Relaxed structures: Mo(110) on NaTaO3(120) (orthorhombic perovskite structure)

The metal film is strained to fit the substrate, and the learned potential PET-MAD placed it. DFT then relaxed the substrate's upper half and the film's two nearest planes, with the rest of the film rigid.

The substrate's slab alone (12 Na, 36 O and 12 Ta atoms), relaxed in r2SCAN+rVV10:
60
Lattice="0 5.4348 0 -13.4578 0 0 0 0 28.9385" pbc="T T F"
O -7.505 2.394 5.5
O -0.742 2.778 5.554
Na -9.677 2.643 6.118
Na -2.933 2.764 6.199
O -9.87 4.863 6.743
O -3.122 0.544 6.775
O -5.266 4.085 6.869
Ta -13.196 2.761 7.012
Ta -6.6 2.755 6.979
O -11.685 1.618 7.057
O -12.685 4.512 7.475
O -5.806 1.216 7.7
Ta -10.954 5.404 8.044
Ta -4.253 5.406 8.034
Na -1.227 0.015 8.257
O -7.878 3.179 8.258
O -0.876 2.279 8.396
Na -7.748 0.028 8.475
O -3.192 3.898 8.657
O -9.702 1.158 8.953
O -10.445 3.878 9.247
O -3.39 1.219 9.373
O -5.603 4.974 9.793
O -12.241 0.422 9.888
Na -12.334 2.703 10.043
Ta -9.039 2.717 9.982
Ta -2.276 2.718 9.986
Na -5.39 2.648 10.107
O -1.087 4.294 10.298
O -7.465 1.577 10.545
O -8.155 4.29 10.794
O -1.097 1.559 11.02
Na -10.234 5.357 11.233
Ta -13.342 0 11.331
Ta -6.576 5.434 11.335
Na -3.275 5.421 11.271
O -3.369 3.142 11.433
O -10.009 2.26 11.528
O -12.271 3.909 11.935
O -5.16 1.153 12.072
O -5.918 3.865 12.35
O -12.387 1.149 12.667
Na -7.897 2.773 12.863
O -1.281 5.011 12.941
O -7.702 0.466 13.069
Na -0.955 2.734 13.056
Ta -11.375 2.702 13.277
Ta -4.674 2.681 13.273
O -9.928 4.094 13.528
O -2.942 1.801 13.859
Ta -2.446 0.044 14.311
Ta -9.021 0.089 14.317
O -3.956 4.338 14.25
O -10.229 1.53 14.449
O -12.53 3.216 14.541
O -5.766 2.148 14.569
Na -12.752 5.424 15.093
Na -5.973 5.35 15.177
O -1.459 0.04 15.78
O -8.15 5.048 15.783

The substrate's slab alone (12 Na, 36 O and 12 Ta atoms), relaxed in r2SCAN+rVV10:
60
Lattice="0 5.4348 0 -13.4578 0 0 0 0 28.9385" pbc="T T F"
O -7.505 2.394 5.5
O -0.742 2.778 5.554
Na -9.677 2.643 6.118
Na -2.933 2.764 6.199
O -9.87 4.863 6.743
O -3.122 0.544 6.775
O -5.266 4.085 6.869
Ta -13.196 2.761 7.012
Ta -6.6 2.755 6.979
O -11.685 1.618 7.057
O -12.685 4.512 7.475
O -5.806 1.216 7.7
Ta -10.954 5.404 8.044
Ta -4.253 5.406 8.034
Na -1.227 0.015 8.257
O -7.878 3.179 8.258
O -0.876 2.279 8.396
Na -7.748 0.028 8.475
O -3.192 3.898 8.657
O -9.702 1.158 8.953
O -10.445 3.878 9.247
O -3.39 1.219 9.373
O -5.603 4.974 9.793
O -12.241 0.422 9.888
Na -12.334 2.703 10.043
Ta -9.039 2.717 9.982
Ta -2.276 2.718 9.986
Na -5.39 2.648 10.107
O -1.087 4.294 10.298
O -7.465 1.577 10.545
O -8.15 4.285 10.798
O -1.111 1.55 11.015
Na -10.223 5.365 11.213
Ta -6.574 0.001 11.337
Ta -13.34 5.434 11.332
Na -3.271 5.428 11.279
O -3.373 3.147 11.429
O -10.014 2.254 11.523
O -12.225 3.939 11.944
O -5.169 1.164 12.07
O -5.91 3.881 12.374
O -12.432 1.192 12.65
Na -7.868 2.751 12.836
O -1.271 4.989 12.932
O -7.738 0.469 13.06
Na -0.934 2.726 13.052
Ta -11.362 2.692 13.284
Ta -4.658 2.686 13.275
O -9.817 3.945 13.612
O -2.927 1.787 13.837
Ta -9.017 0.043 14.335
Ta -2.413 0.041 14.311
O -3.922 4.33 14.266
O -10.349 1.375 14.446
O -12.493 3.259 14.544
O -5.737 2.145 14.578
Na -12.685 0.036 15.134
Na -5.94 5.361 15.19
O -1.414 0.065 15.772
O -8.114 5.114 15.812

The strained film alone (40 Mo atoms), relaxed in r2SCAN+rVV10:
40
Lattice="0 5.4348 0 -13.4578 0 0 0 0 28.9385" pbc="T T F"
Mo -12.418 0.269 18.072
Mo -4.343 0.813 18.072
Mo -9.726 1.356 18.073
Mo -1.651 1.9 18.073
Mo -7.034 2.443 18.073
Mo -12.418 2.987 18.072
Mo -4.343 3.53 18.073
Mo -9.726 4.074 18.072
Mo -1.651 4.617 18.072
Mo -7.034 5.161 18.072
Mo -8.381 0.542 20.13
Mo -0.306 1.085 20.13
Mo -5.689 1.629 20.13
Mo -11.072 2.172 20.13
Mo -2.997 2.716 20.13
Mo -8.381 3.259 20.13
Mo -0.306 3.803 20.13
Mo -5.689 4.346 20.13
Mo -11.072 4.889 20.13
Mo -2.997 5.433 20.13
Mo -12.417 0.27 22.318
Mo -4.343 0.814 22.318
Mo -9.726 1.357 22.318
Mo -1.651 1.901 22.318
Mo -7.034 2.444 22.318
Mo -12.417 2.987 22.318
Mo -4.343 3.531 22.318
Mo -9.726 4.074 22.318
Mo -1.651 4.618 22.318
Mo -7.034 5.161 22.318
Mo -8.38 0.542 24.541
Mo -0.305 1.085 24.541
Mo -5.688 1.629 24.541
Mo -11.072 2.172 24.541
Mo -2.997 2.716 24.541
Mo -8.38 3.259 24.541
Mo -0.305 3.803 24.541
Mo -5.688 4.346 24.541
Mo -11.072 4.89 24.541
Mo -2.997 5.433 24.541
